Relaxed structures from a DFT study of these cases:
- a 2-atom Al cluster on α-cristobalite SiO2(101) with 4.9 F per nm²
- a single Al adatom on α-cristobalite SiO2(101) with 4.9 F per nm²
- a 3-atom Al cluster on α-cristobalite SiO2(101) with 4.9 F per nm²
- a 4-atom Al cluster on α-cristobalite SiO2(101) with 4.9 F per nm²
- a 5-atom Al cluster on α-cristobalite SiO2(101) with 4.9 F per nm²
- a 6-atom Al cluster on α-cristobalite SiO2(101) with 4.9 F per nm²

They can include metastable forms and reference structures, such as a clean host or a free molecule. Learned potentials proposed many of the starting structures, and made any amorphous part.

A slab (Al3F8H8O56Si32, net moment 1 μB), relaxed in rev-vdW-DF2 with the first 40 atoms held:
107
Lattice="12.8567 0 0 -2.0524 12.6918 0 0 0 26.7" pbc="T T F"
H 7.08 2.814 2
H 3.353 5.987 2
H -0.375 9.16 2
H 8.755 12.333 2
H 1.73 0.184 2.474
H 10.859 3.357 2.474
H 7.132 6.53 2.474
H 3.405 9.703 2.474
O 5.86 1.102 3.332
O 2.133 4.275 3.332
O 11.262 7.448 3.332
O 7.535 10.621 3.332
Si 6.589 2.542 3.355
Si 2.862 5.715 3.355
Si -0.866 8.888 3.355
Si 8.264 12.061 3.355
Si 2.254 0.294 3.843
O 9.267 0.518 3.774
Si 11.383 3.467 3.843
O 5.539 3.691 3.774
Si 7.656 6.64 3.843
O 1.812 6.864 3.774
Si 3.929 9.813 3.843
O 10.941 10.037 3.774
O 0 2.816 3.898
O 9.129 5.989 3.898
O 5.402 9.162 3.898
O 1.675 12.335 3.898
Si 5.232 0.017 4.345
O 2.383 1.84 4.29
Si 1.505 3.19 4.345
O 11.512 5.013 4.29
Si 10.634 6.363 4.345
O 7.785 8.186 4.29
Si 6.907 9.536 4.345
O 4.058 11.359 4.29
O 7.806 2.578 4.414
O 4.078 5.75 4.414
O 0.351 8.923 4.414
O 9.48 12.096 4.414
Si 9.105 1.715 4.864
O 10.415 2.675 4.892
Si 5.377 4.888 4.864
O 6.688 5.847 4.892
Si 1.651 8.061 4.865
O 2.961 9.021 4.892
Si 10.779 11.234 4.865
O -0.767 12.194 4.892
O 5.263 0.649 5.846
O 1.537 3.823 5.846
O 10.664 6.996 5.846
O 6.94 10.174 5.844
O 8.892 1.111 6.356
O 5.163 4.284 6.356
O 1.442 7.458 6.358
O 10.568 10.631 6.358
Si 4.692 0.371 7.34
O 0.229 2.096 7.334
Si 0.968 3.544 7.339
O 9.354 5.271 7.334
Si 10.092 6.719 7.339
O 5.634 8.441 7.321
Si 6.369 9.892 7.337
O 1.901 11.615 7.336
O 3.629 1.532 7.738
O -0.099 4.702 7.737
O 9.031 7.879 7.742
O 5.305 11.049 7.742
O 10.983 0.575 7.923
Si 9.511 1.26 7.856
O 7.255 3.746 7.92
Si 5.783 4.431 7.855
O 3.532 6.926 7.929
Si 2.06 7.609 7.859
O -0.2 10.093 7.925
Si -1.67 10.779 7.858
Si 12.493 0.979 8.348
O 9.683 2.821 8.277
Si 8.764 4.15 8.346
O 5.957 5.992 8.276
Si 5.047 7.328 8.342
O 2.228 9.168 8.281
O -1.5 12.339 8.28
O 5.9 0.426 8.424
O 2.174 3.6 8.427
O 11.299 6.771 8.425
O 7.574 9.946 8.424
Si 1.31 10.498 8.353
Si 3.478 2.725 8.833
Si -0.251 5.901 8.825
Si 8.878 9.075 8.834
Si 5.151 12.246 8.834
O 8.519 0.496 8.883
O 4.795 3.663 8.883
O 1.065 6.837 8.879
O 10.193 10.016 8.885
F 12.526 1.559 9.823
F 8.797 4.727 9.823
F 5.106 7.92 9.813
F 1.341 11.081 9.826
F 3.259 2.108 10.271
F -0.467 5.283 10.268
F 8.662 8.466 10.275
F 4.939 11.638 10.276
Al 3.106 5.801 11.891
Al 1.044 5.962 13.361
Al 3.201 7.019 14.11

A slab (Al4F8H8O56Si32, net moment 2 μB), relaxed in r2SCAN+rVV10 with the first 40 atoms held:
108
Lattice="12.8567 0 0 -2.0524 12.6918 0 0 0 26.7" pbc="T T F"
H 7.08 2.814 2
H 3.353 5.987 2
H -0.375 9.16 2
H 8.755 12.333 2
H 1.73 0.184 2.474
H 10.859 3.357 2.474
H 7.132 6.53 2.474
H 3.405 9.703 2.474
O 5.86 1.102 3.332
O 2.133 4.275 3.332
O 11.262 7.448 3.332
O 7.535 10.621 3.332
Si 6.589 2.542 3.355
Si 2.862 5.715 3.355
Si -0.866 8.888 3.355
Si 8.264 12.061 3.355
Si 2.254 0.294 3.843
O 9.267 0.518 3.774
Si 11.383 3.467 3.843
O 5.539 3.691 3.774
Si 7.656 6.64 3.843
O 1.812 6.864 3.774
Si 3.929 9.813 3.843
O 10.941 10.037 3.774
O 0 2.816 3.898
O 9.129 5.989 3.898
O 5.402 9.162 3.898
O 1.675 12.335 3.898
Si 5.232 0.017 4.345
O 2.383 1.84 4.29
Si 1.505 3.19 4.345
O 11.512 5.013 4.29
Si 10.634 6.363 4.345
O 7.785 8.186 4.29
Si 6.907 9.536 4.345
O 4.058 11.359 4.29
O 7.806 2.578 4.414
O 4.078 5.75 4.414
O 0.351 8.923 4.414
O 9.48 12.096 4.414
Si 9.104 1.719 4.847
Si 5.376 4.891 4.847
Si 1.649 8.064 4.846
Si 10.778 11.237 4.846
O 10.409 2.673 4.866
O 6.68 5.847 4.866
O 2.953 9.02 4.867
O -0.774 12.192 4.867
O 5.26 0.644 5.835
O 1.534 3.817 5.835
O 10.671 7.006 5.828
O 6.941 10.163 5.833
O 8.901 1.132 6.335
O 5.175 4.299 6.334
O 1.445 7.47 6.332
O 10.575 10.645 6.332
Si 4.706 0.371 7.325
O 0.248 2.103 7.328
Si 0.982 3.542 7.325
O 9.375 5.268 7.262
Si 10.104 6.711 7.309
O 5.627 8.456 7.313
Si 6.376 9.888 7.318
O 1.906 11.63 7.322
O 3.663 1.531 7.735
O -0.068 4.696 7.734
O 9.052 7.859 7.729
O 5.332 11.05 7.712
Si 9.508 1.28 7.828
Si 5.786 4.456 7.825
Si 2.05 7.623 7.824
Si -1.677 10.791 7.825
O 10.982 0.624 7.891
O 7.258 3.801 7.89
O 3.519 6.96 7.897
O -0.205 10.134 7.893
O 9.653 2.835 8.246
O 5.926 6.011 8.237
O 2.197 9.178 8.238
O -1.534 12.343 8.249
Si 12.489 0.991 8.316
Si 8.77 4.178 8.285
Si 5.028 7.341 8.31
Si 1.303 10.511 8.311
O 5.918 0.406 8.389
O 2.197 3.59 8.385
O 11.31 6.743 8.381
O 7.587 9.918 8.384
O 8.532 0.486 8.828
Si 3.502 2.739 8.795
O 4.802 3.682 8.836
Si -0.237 5.903 8.794
O 1.06 6.851 8.833
Si 8.892 9.066 8.792
O 10.195 10.008 8.828
Si 5.172 12.246 8.789
F 8.843 4.82 9.72
F 12.525 1.559 9.783
F 5.068 7.912 9.774
F 1.341 11.078 9.778
F 3.284 2.148 10.233
F -0.446 5.314 10.232
F 8.686 8.477 10.229
F 4.961 11.614 10.209
Al 9.755 2.893 12.509
Al 7.297 3.57 12.536
Al 5.74 1.557 12.67
Al 8.194 0.895 12.791

A slab (Al4F8H8O56Si32, net moment 2 μB), relaxed in r2SCAN+rVV10 with the first 40 atoms held:
108
Lattice="12.8567 0 0 -2.0524 12.6918 0 0 0 26.7" pbc="T T F"
H 7.08 2.814 2
H 3.353 5.987 2
H -0.375 9.16 2
H 8.755 12.333 2
H 1.73 0.184 2.474
H 10.859 3.357 2.474
H 7.132 6.53 2.474
H 3.405 9.703 2.474
O 5.86 1.102 3.332
O 2.133 4.275 3.332
O 11.262 7.448 3.332
O 7.535 10.621 3.332
Si 6.589 2.542 3.355
Si 2.862 5.715 3.355
Si -0.866 8.888 3.355
Si 8.264 12.061 3.355
Si 2.254 0.294 3.843
O 9.267 0.518 3.774
Si 11.383 3.467 3.843
O 5.539 3.691 3.774
Si 7.656 6.64 3.843
O 1.812 6.864 3.774
Si 3.929 9.813 3.843
O 10.941 10.037 3.774
O 0 2.816 3.898
O 9.129 5.989 3.898
O 5.402 9.162 3.898
O 1.675 12.335 3.898
Si 5.232 0.017 4.345
O 2.383 1.84 4.29
Si 1.505 3.19 4.345
O 11.512 5.013 4.29
Si 10.634 6.363 4.345
O 7.785 8.186 4.29
Si 6.907 9.536 4.345
O 4.058 11.359 4.29
O 7.806 2.578 4.414
O 4.078 5.75 4.414
O 0.351 8.923 4.414
O 9.48 12.096 4.414
Si 9.103 1.718 4.847
Si 5.376 4.891 4.846
Si 1.649 8.064 4.846
Si 10.779 11.238 4.847
O 10.408 2.673 4.867
O 6.68 5.847 4.867
O 2.953 9.02 4.867
O -0.774 12.193 4.866
O 5.263 0.644 5.835
O 1.544 3.833 5.828
O 10.668 6.99 5.833
O 6.935 10.164 5.835
O 8.901 1.125 6.333
O 5.173 4.297 6.332
O 1.446 7.472 6.332
O 10.577 10.653 6.336
Si 4.713 0.367 7.326
O 0.246 2.096 7.261
Si 0.977 3.538 7.309
O 9.358 5.279 7.313
Si 10.106 6.712 7.319
O 5.634 8.456 7.322
Si 6.378 9.89 7.324
O 1.924 11.621 7.326
O 3.662 1.522 7.734
O -0.074 4.688 7.729
O 9.057 7.872 7.712
O 5.338 11.052 7.737
Si 9.514 1.282 7.823
Si 5.781 4.451 7.823
Si 2.054 7.62 7.824
Si -1.669 10.804 7.829
O 10.985 0.624 7.885
O 7.249 3.786 7.893
O 3.525 6.958 7.889
O -0.197 10.146 7.899
O 9.659 2.837 8.234
O 5.929 6.006 8.233
O 2.199 9.173 8.243
O -1.528 12.359 8.245
Si 12.495 1.007 8.286
Si 8.757 4.165 8.31
Si 5.031 7.337 8.311
Si 1.311 10.51 8.319
O 5.927 0.415 8.387
O 2.183 3.568 8.381
O 11.318 6.746 8.384
O 7.594 9.928 8.383
O 8.534 0.507 8.837
Si 3.495 2.73 8.792
O 4.791 3.68 8.832
Si -0.234 5.894 8.793
O 1.069 6.836 8.827
Si 8.899 9.072 8.782
O 10.206 10.006 8.822
Si 5.18 12.257 8.8
F 12.558 1.661 9.716
F 8.799 4.737 9.774
F 5.069 7.902 9.778
F 1.362 11.083 9.784
F 3.283 2.14 10.231
F -0.441 5.303 10.229
F 8.681 8.45 10.205
F 4.97 11.667 10.238
Al 10.504 10.551 12.499
Al -0.797 12.577 12.51
Al 8.05 11.212 12.609
Al 11.656 0.533 12.775

A slab (Al4F8H8O56Si32, net moment 2 μB), relaxed in r2SCAN+rVV10 with the first 40 atoms held:
108
Lattice="12.8567 0 0 -2.0524 12.6918 0 0 0 26.7" pbc="T T F"
H 7.08 2.814 2
H 3.353 5.987 2
H -0.375 9.16 2
H 8.755 12.333 2
H 1.73 0.184 2.474
H 10.859 3.357 2.474
H 7.132 6.53 2.474
H 3.405 9.703 2.474
O 5.86 1.102 3.332
O 2.133 4.275 3.332
O 11.262 7.448 3.332
O 7.535 10.621 3.332
Si 6.589 2.542 3.355
Si 2.862 5.715 3.355
Si -0.866 8.888 3.355
Si 8.264 12.061 3.355
Si 2.254 0.294 3.843
O 9.267 0.518 3.774
Si 11.383 3.467 3.843
O 5.539 3.691 3.774
Si 7.656 6.64 3.843
O 1.812 6.864 3.774
Si 3.929 9.813 3.843
O 10.941 10.037 3.774
O 0 2.816 3.898
O 9.129 5.989 3.898
O 5.402 9.162 3.898
O 1.675 12.335 3.898
Si 5.232 0.017 4.345
O 2.383 1.84 4.29
Si 1.505 3.19 4.345
O 11.512 5.013 4.29
Si 10.634 6.363 4.345
O 7.785 8.186 4.29
Si 6.907 9.536 4.345
O 4.058 11.359 4.29
O 7.806 2.578 4.414
O 4.078 5.75 4.414
O 0.351 8.923 4.414
O 9.48 12.096 4.414
Si 9.104 1.718 4.847
Si 5.376 4.891 4.846
Si 1.649 8.064 4.846
Si 10.778 11.238 4.847
O 10.408 2.673 4.867
O 6.68 5.846 4.867
O 2.953 9.02 4.867
O -0.773 12.192 4.866
O 5.262 0.644 5.835
O 1.542 3.833 5.827
O 10.667 6.99 5.833
O 6.934 10.163 5.835
O 8.901 1.125 6.333
O 5.173 4.296 6.331
O 1.444 7.472 6.331
O 10.578 10.652 6.336
Si 4.712 0.366 7.325
O 0.248 2.091 7.257
Si 0.976 3.534 7.308
O 9.357 5.278 7.312
Si 10.104 6.711 7.319
O 5.636 8.453 7.322
Si 6.381 9.887 7.325
O 1.927 11.618 7.326
O 3.661 1.518 7.736
O -0.077 4.681 7.73
O 9.058 7.871 7.716
O 5.337 11.046 7.738
Si 9.514 1.28 7.823
Si 5.778 4.448 7.823
Si 2.051 7.615 7.824
Si -1.672 10.8 7.83
O 10.986 0.625 7.886
O 7.248 3.785 7.895
O 3.524 6.958 7.889
O -0.198 10.144 7.895
O 9.654 2.834 8.238
O 5.925 6.002 8.239
O 2.194 9.167 8.249
O -1.529 12.354 8.249
Si 12.497 1.005 8.284
Si 8.756 4.165 8.309
Si 5.031 7.335 8.31
Si 1.31 10.507 8.316
O 5.927 0.414 8.387
O 2.182 3.566 8.381
O 11.317 6.742 8.383
O 7.595 9.925 8.386
O 8.533 0.504 8.836
Si 3.491 2.726 8.794
O 4.79 3.674 8.832
Si -0.236 5.889 8.792
O 1.068 6.831 8.827
Si 8.899 9.07 8.788
O 10.207 10.002 8.826
Si 5.179 12.254 8.797
F 12.563 1.659 9.714
F 8.794 4.737 9.773
F 5.066 7.902 9.777
F 1.354 11.079 9.782
F 3.284 2.137 10.232
F -0.443 5.302 10.229
F 8.685 8.45 10.213
F 4.968 11.668 10.237
Al -0.91 12.319 12.509
Al 10.168 10.492 12.618
Al 7.808 11.438 12.601
Al 11.636 0.573 12.678

A slab (Al4F8H8O56Si32, net moment 2 μB), relaxed in r2SCAN+rVV10 with the first 40 atoms held:
108
Lattice="12.8567 0 0 -2.0524 12.6918 0 0 0 26.7" pbc="T T F"
H 7.08 2.814 2
H 3.353 5.987 2
H -0.375 9.16 2
H 8.755 12.333 2
H 1.73 0.184 2.474
H 10.859 3.357 2.474
H 7.132 6.53 2.474
H 3.405 9.703 2.474
O 5.86 1.102 3.332
O 2.133 4.275 3.332
O 11.262 7.448 3.332
O 7.535 10.621 3.332
Si 6.589 2.542 3.355
Si 2.862 5.715 3.355
Si -0.866 8.888 3.355
Si 8.264 12.061 3.355
Si 2.254 0.294 3.843
O 9.267 0.518 3.774
Si 11.383 3.467 3.843
O 5.539 3.691 3.774
Si 7.656 6.64 3.843
O 1.812 6.864 3.774
Si 3.929 9.813 3.843
O 10.941 10.037 3.774
O 0 2.816 3.898
O 9.129 5.989 3.898
O 5.402 9.162 3.898
O 1.675 12.335 3.898
Si 5.232 0.017 4.345
O 2.383 1.84 4.29
Si 1.505 3.19 4.345
O 11.512 5.013 4.29
Si 10.634 6.363 4.345
O 7.785 8.186 4.29
Si 6.907 9.536 4.345
O 4.058 11.359 4.29
O 7.806 2.578 4.414
O 4.078 5.75 4.414
O 0.351 8.923 4.414
O 9.48 12.096 4.414
Si 9.103 1.718 4.846
Si 5.376 4.891 4.846
Si 1.65 8.065 4.847
Si 10.778 11.237 4.847
O 10.407 2.673 4.867
O 6.68 5.846 4.867
O 2.954 9.02 4.866
O -0.775 12.192 4.866
O 5.269 0.659 5.828
O 1.538 3.817 5.833
O 10.661 6.991 5.835
O 6.938 10.163 5.835
O 8.899 1.123 6.331
O 5.171 4.298 6.331
O 1.45 7.479 6.336
O 10.576 10.645 6.333
Si 4.704 0.362 7.309
O 0.229 2.105 7.312
Si 0.976 3.538 7.319
O 9.363 5.279 7.321
Si 10.108 6.714 7.325
O 5.653 8.445 7.324
Si 6.386 9.885 7.325
O 1.922 11.61 7.26
O 3.652 1.51 7.73
O -0.071 4.698 7.717
O 9.064 7.872 7.738
O 5.336 11.037 7.735
Si 9.506 1.275 7.823
Si 5.779 4.442 7.823
Si 2.056 7.627 7.83
Si -1.668 10.799 7.823
O 10.976 0.612 7.893
O 7.251 3.784 7.888
O 3.529 6.972 7.898
O -0.196 10.143 7.886
O 9.653 2.829 8.238
O 5.923 5.994 8.247
O 2.199 9.182 8.25
O -1.528 12.352 8.239
Si 12.484 0.992 8.309
Si 8.758 4.162 8.31
Si 5.039 7.334 8.315
Si 1.315 10.523 8.286
O 5.91 0.393 8.38
O 2.188 3.571 8.383
O 11.322 6.753 8.386
O 7.601 9.932 8.386
O 8.518 0.501 8.831
Si 3.492 2.717 8.792
O 4.796 3.659 8.827
Si -0.23 5.898 8.788
O 1.077 6.83 8.826
Si 8.905 9.081 8.797
O 10.207 10.021 8.836
Si 5.167 12.245 8.795
F 1.377 11.176 9.717
F 12.52 1.563 9.773
F 8.792 4.729 9.776
F 5.087 7.906 9.781
F 3.285 2.13 10.229
F -0.445 5.279 10.214
F 8.695 8.495 10.237
F 4.96 11.655 10.233
Al 2.969 8.929 12.549
Al 1.012 7.293 12.629
Al -1.237 8.477 12.568
Al 0.715 10.113 12.692

A slab (Al4F8H8O56Si32), relaxed in r2SCAN+rVV10 with the first 40 atoms held:
108
Lattice="12.8567 0 0 -2.0524 12.6918 0 0 0 26.7" pbc="T T F"
H 7.08 2.814 2
H 3.353 5.987 2
H -0.375 9.16 2
H 8.755 12.333 2
H 1.73 0.184 2.474
H 10.859 3.357 2.474
H 7.132 6.53 2.474
H 3.405 9.703 2.474
O 5.86 1.102 3.332
O 2.133 4.275 3.332
O 11.262 7.448 3.332
O 7.535 10.621 3.332
Si 6.589 2.542 3.355
Si 2.862 5.715 3.355
Si -0.866 8.888 3.355
Si 8.264 12.061 3.355
Si 2.254 0.294 3.843
O 9.267 0.518 3.774
Si 11.383 3.467 3.843
O 5.539 3.691 3.774
Si 7.656 6.64 3.843
O 1.812 6.864 3.774
Si 3.929 9.813 3.843
O 10.941 10.037 3.774
O 0 2.816 3.898
O 9.129 5.989 3.898
O 5.402 9.162 3.898
O 1.675 12.335 3.898
Si 5.232 0.017 4.345
O 2.383 1.84 4.29
Si 1.505 3.19 4.345
O 11.512 5.013 4.29
Si 10.634 6.363 4.345
O 7.785 8.186 4.29
Si 6.907 9.536 4.345
O 4.058 11.359 4.29
O 7.806 2.578 4.414
O 4.078 5.75 4.414
O 0.351 8.923 4.414
O 9.48 12.096 4.414
Si 9.105 1.719 4.847
Si 5.376 4.892 4.845
Si 1.649 8.065 4.845
Si 10.778 11.238 4.846
O 10.408 2.674 4.865
O 6.68 5.846 4.865
O 2.953 9.019 4.866
O -0.773 12.19 4.865
O 5.258 0.642 5.835
O 1.54 3.829 5.83
O 10.663 6.984 5.837
O 6.936 10.159 5.837
O 8.908 1.129 6.335
O 5.17 4.299 6.329
O 1.442 7.473 6.329
O 10.571 10.651 6.333
O 0.22 2.081 7.234
Si 4.688 0.354 7.317
Si 0.956 3.521 7.302
O 9.325 5.277 7.297
Si 10.087 6.704 7.317
O 5.614 8.443 7.298
Si 6.365 9.876 7.319
O 1.898 11.607 7.299
O 3.64 1.509 7.726
O -0.095 4.671 7.72
O 9.052 7.872 7.72
O 5.322 11.037 7.722
Si 9.497 1.282 7.836
Si 5.756 4.446 7.829
Si 2.032 7.613 7.828
Si -1.692 10.799 7.83
O 10.969 0.629 7.923
O 7.224 3.784 7.919
O 3.504 6.959 7.909
O -0.223 10.137 7.906
Si 12.488 1.007 8.288
O 9.63 2.837 8.251
Si 8.736 4.17 8.311
O 5.9 5.999 8.251
Si 5.015 7.34 8.309
O 2.168 9.164 8.26
Si 1.289 10.509 8.31
O -1.546 12.351 8.254
O 5.891 0.387 8.39
O 2.148 3.54 8.389
O 11.289 6.715 8.394
O 7.565 9.899 8.397
O 8.492 0.506 8.824
Si 3.467 2.71 8.792
O 4.756 3.672 8.824
Si -0.255 5.871 8.79
O 1.04 6.824 8.82
Si 8.882 9.064 8.798
O 10.179 10.013 8.829
Si 5.153 12.238 8.789
F -0.251 1.675 9.709
F 8.791 4.762 9.767
F 5.067 7.927 9.766
F 1.34 11.101 9.766
F 3.279 2.12 10.23
F -0.444 5.278 10.227
F 8.694 8.442 10.224
F 4.944 11.64 10.223
Al 7.823 11.459 12.327
Al 10.358 11.279 12.392
Al 9.073 1.186 12.543
Al 11.605 0.994 12.723

A slab (Al4F8H8O56Si32), relaxed in r2SCAN+rVV10 with the first 40 atoms held:
108
Lattice="12.8567 0 0 -2.0524 12.6918 0 0 0 26.7" pbc="T T F"
H 7.08 2.814 2
H 3.353 5.987 2
H -0.375 9.16 2
H 8.755 12.333 2
H 1.73 0.184 2.474
H 10.859 3.357 2.474
H 7.132 6.53 2.474
H 3.405 9.703 2.474
O 5.86 1.102 3.332
O 2.133 4.275 3.332
O 11.262 7.448 3.332
O 7.535 10.621 3.332
Si 6.589 2.542 3.355
Si 2.862 5.715 3.355
Si -0.866 8.888 3.355
Si 8.264 12.061 3.355
Si 2.254 0.294 3.843
O 9.267 0.518 3.774
Si 11.383 3.467 3.843
O 5.539 3.691 3.774
Si 7.656 6.64 3.843
O 1.812 6.864 3.774
Si 3.929 9.813 3.843
O 10.941 10.037 3.774
O 0 2.816 3.898
O 9.129 5.989 3.898
O 5.402 9.162 3.898
O 1.675 12.335 3.898
Si 5.232 0.017 4.345
O 2.383 1.84 4.29
Si 1.505 3.19 4.345
O 11.512 5.013 4.29
Si 10.634 6.363 4.345
O 7.785 8.186 4.29
Si 6.907 9.536 4.345
O 4.058 11.359 4.29
O 7.806 2.578 4.414
O 4.078 5.75 4.414
O 0.351 8.923 4.414
O 9.48 12.096 4.414
Si 9.103 1.718 4.847
Si 5.376 4.893 4.844
Si 1.649 8.064 4.846
Si 10.778 11.238 4.845
O 10.408 2.673 4.866
O 6.68 5.846 4.866
O 2.953 9.019 4.866
O -0.774 12.193 4.866
O 5.264 0.647 5.833
O 1.535 3.821 5.833
O 10.666 6.993 5.833
O 6.938 10.169 5.832
O 8.902 1.125 6.332
O 5.174 4.302 6.332
O 1.445 7.471 6.332
O 10.578 10.641 6.33
Si 4.718 0.36 7.323
O 0.253 2.103 7.322
Si 0.989 3.541 7.324
O 9.399 5.267 7.322
Si 10.124 6.711 7.326
O 5.659 8.442 7.306
Si 6.388 9.886 7.322
O 1.923 11.618 7.312
O 3.665 1.512 7.737
O -0.055 4.694 7.746
O 9.071 7.859 7.742
O 5.335 11.03 7.743
Si 9.517 1.263 7.822
Si 5.797 4.449 7.815
Si 2.064 7.62 7.82
Si -1.664 10.789 7.819
O 10.994 0.612 7.873
O 7.271 3.8 7.87
O 3.537 6.962 7.87
O -0.193 10.129 7.88
O 9.661 2.815 8.248
O 2.209 9.172 8.239
O -1.517 12.342 8.237
Si 12.497 0.985 8.306
Si 8.778 4.155 8.307
O 5.929 5.998 8.252
Si 5.04 7.338 8.301
Si 1.314 10.505 8.305
O 5.933 0.4 8.381
O 2.212 3.579 8.378
O 11.342 6.759 8.381
O 7.606 9.922 8.379
O 8.55 0.468 8.829
Si 3.509 2.723 8.789
O 4.822 3.655 8.825
Si -0.216 5.905 8.803
O 1.088 6.843 8.836
Si 8.908 9.072 8.798
O 10.212 10.013 8.831
Si 5.18 12.24 8.809
F 12.526 1.548 9.773
F 8.812 4.739 9.77
F 5.069 7.928 9.76
F 1.343 11.077 9.768
F 3.307 2.147 10.235
F -0.433 5.324 10.241
F 8.7 8.493 10.238
F 4.967 11.64 10.239
Al 6.52 2.845 11.656
Al 4.142 5.197 11.948
Al 6.652 5.721 12.467
Al 5.414 4.031 13.815

A slab (Al4F8H8O56Si32), relaxed in r2SCAN+rVV10 with the first 40 atoms held:
108
Lattice="12.8567 0 0 -2.0524 12.6918 0 0 0 26.7" pbc="T T F"
H 7.08 2.814 2
H 3.353 5.987 2
H -0.375 9.16 2
H 8.755 12.333 2
H 1.73 0.184 2.474
H 10.859 3.357 2.474
H 7.132 6.53 2.474
H 3.405 9.703 2.474
O 5.86 1.102 3.332
O 2.133 4.275 3.332
O 11.262 7.448 3.332
O 7.535 10.621 3.332
Si 6.589 2.542 3.355
Si 2.862 5.715 3.355
Si -0.866 8.888 3.355
Si 8.264 12.061 3.355
Si 2.254 0.294 3.843
O 9.267 0.518 3.774
Si 11.383 3.467 3.843
O 5.539 3.691 3.774
Si 7.656 6.64 3.843
O 1.812 6.864 3.774
Si 3.929 9.813 3.843
O 10.941 10.037 3.774
O 0 2.816 3.898
O 9.129 5.989 3.898
O 5.402 9.162 3.898
O 1.675 12.335 3.898
Si 5.232 0.017 4.345
O 2.383 1.84 4.29
Si 1.505 3.19 4.345
O 11.512 5.013 4.29
Si 10.634 6.363 4.345
O 7.785 8.186 4.29
Si 6.907 9.536 4.345
O 4.058 11.359 4.29
O 7.806 2.578 4.414
O 4.078 5.75 4.414
O 0.351 8.923 4.414
O 9.48 12.096 4.414
Si 9.104 1.72 4.846
Si 5.377 4.893 4.849
Si 1.644 8.061 4.846
Si 10.777 11.237 4.845
O 10.409 2.673 4.868
O 6.681 5.847 4.866
O 2.951 9.016 4.87
O -0.773 12.191 4.868
O 5.261 0.652 5.832
O 1.539 3.829 5.824
O 10.673 7.006 5.822
O 6.959 10.178 5.83
O 8.905 1.129 6.335
O 5.186 4.311 6.34
O 1.421 7.463 6.335
O 10.577 10.641 6.331
Si 4.753 0.355 7.335
Si 1.027 3.582 7.334
Si 10.24 6.722 7.348
O 5.772 8.394 7.295
Si 6.45 9.856 7.327
O 1.997 11.589 7.328
O 0.309 2.13 7.375
O 9.543 5.263 7.404
O -0.016 4.734 7.742
O 11.035 0.614 7.826
Si 9.551 1.254 7.813
O 3.686 1.47 7.796
O 7.342 3.829 7.8
Si 5.844 4.433 7.816
O 3.606 6.992 7.75
Si 2.118 7.592 7.78
O 9.155 7.839 7.789
O -0.159 10.133 7.834
Si -1.631 10.794 7.804
O 5.375 10.972 7.779
O -1.476 12.346 8.219
Si 12.53 0.982 8.296
O 9.688 2.793 8.28
O 2.303 3.624 8.325
Si 8.83 4.154 8.321
O 5.954 5.972 8.293
O 11.515 6.838 8.325
Si 5.088 7.321 8.289
O 2.21 9.132 8.259
Si 1.342 10.485 8.291
O 6.001 0.394 8.358
O 7.679 9.915 8.375
O 8.605 0.435 8.827
Si 3.558 2.736 8.801
O 4.926 3.578 8.821
Si 8.978 9.07 8.81
O 10.276 10.021 8.849
Si 5.228 12.214 8.8
O 1.248 6.743 8.886
Si -0.232 5.804 8.992
F 5.065 7.972 9.719
F 12.504 1.482 9.794
F 8.771 4.686 9.802
F 1.337 11.038 9.768
F 3.286 2.206 10.252
F 8.776 8.511 10.266
F 4.993 11.673 10.253
F 3.373 5.787 10.461
Al 1.794 6.252 10.748
Al -0.114 4.428 11.114
Al 11.718 6.592 11.598
Al 0.735 8.386 11.92
